Relaxed crystal structures

ZrCu3Be2 (P6/mmm), relaxed in r2SCAN:
{"group": "P6/mmm", "cell": {"a": 4.884, "c": 3.56}, "sites": [["Zr", "1a", 0, 0, 0], ["Be", "2c", "1/3", "2/3", 0], ["Cu", "3g", 0.5, 0, 0.5]]}

ZrCu2Be3 (Cmmm), relaxed in r2SCAN:
{"group": "Cmmm", "cell": {"a": 4.856, "b": 7.854, "c": 3.639}, "sites": [["Zr", "2a", 0, 0, 0], ["Be", "4i", 0, 0.3464, 0], ["Be", "2c", 0.5, 0, 0.5], ["Cu", "4f", 0.25, 0.25, 0.5]]}

ZrCu2Be3 (P6/mmm), relaxed in r2SCAN:
{"group": "P6/mmm", "cell": {"a": 4.643, "c": 3.755}, "sites": [["Zr", "1a", 0, 0, 0], ["Cu", "2c", "1/3", "2/3", 0], ["Be", "3g", 0.5, 0, 0.5]]}

ZrCu2Be2Al (Cmmm), relaxed in r2SCAN:
{"group": "Cmmm", "cell": {"a": 4.796, "b": 8.635, "c": 3.708}, "sites": [["Zr", "2a", 0, 0, 0], ["Be", "4i", 0, 0.3145, 0], ["Al", "2c", 0.5, 0, 0.5], ["Cu", "4f", 0.25, 0.25, 0.5]]}

ZrMnCu2Be2 (Cmmm), relaxed in r2SCAN:
{"group": "Cmmm", "cell": {"a": 4.819, "b": 8.83, "c": 3.601}, "sites": [["Zr", "2a", 0, 0, 0], ["Be", "4i", 0, 0.3201, 0], ["Mn", "2c", 0.5, 0, 0.5], ["Cu", "4f", 0.25, 0.25, 0.5]]}

ZrNiCu2Be2 (Cmmm), relaxed in r2SCAN:
{"group": "Cmmm", "cell": {"a": 4.929, "b": 8.39, "c": 3.473}, "sites": [["Zr", "2a", 0, 0, 0], ["Be", "4i", 0, 0.3431, 0], ["Ni", "2c", 0.5, 0, 0.5], ["Cu", "4f", 0.25, 0.25, 0.5]]}

ZrCu2Be2Si (Cmmm), relaxed in r2SCAN:
{"group": "Cmmm", "cell": {"a": 4.842, "b": 8.333, "c": 3.615}, "sites": [["Zr", "2a", 0, 0, 0], ["Be", "4i", 0, 0.3243, 0], ["Si", "2c", 0.5, 0, 0.5], ["Cu", "4f", 0.25, 0.25, 0.5]]}

ZrCu2BeAl2 (Cmmm), relaxed in r2SCAN:
{"group": "Cmmm", "cell": {"a": 5.159, "b": 8.377, "c": 3.885}, "sites": [["Zr", "2a", 0, 0, 0], ["Cu", "4i", 0, 0.3487, 0], ["Be", "2c", 0.5, 0, 0.5], ["Al", "4f", 0.25, 0.25, 0.5]]}

ZrCu2Al3 (P6/mmm), relaxed in r2SCAN:
{"group": "P6/mmm", "cell": {"a": 5.208, "c": 3.918}, "sites": [["Zr", "1a", 0, 0, 0], ["Cu", "2c", "1/3", "2/3", 0], ["Al", "3g", 0.5, 0, 0.5]]}
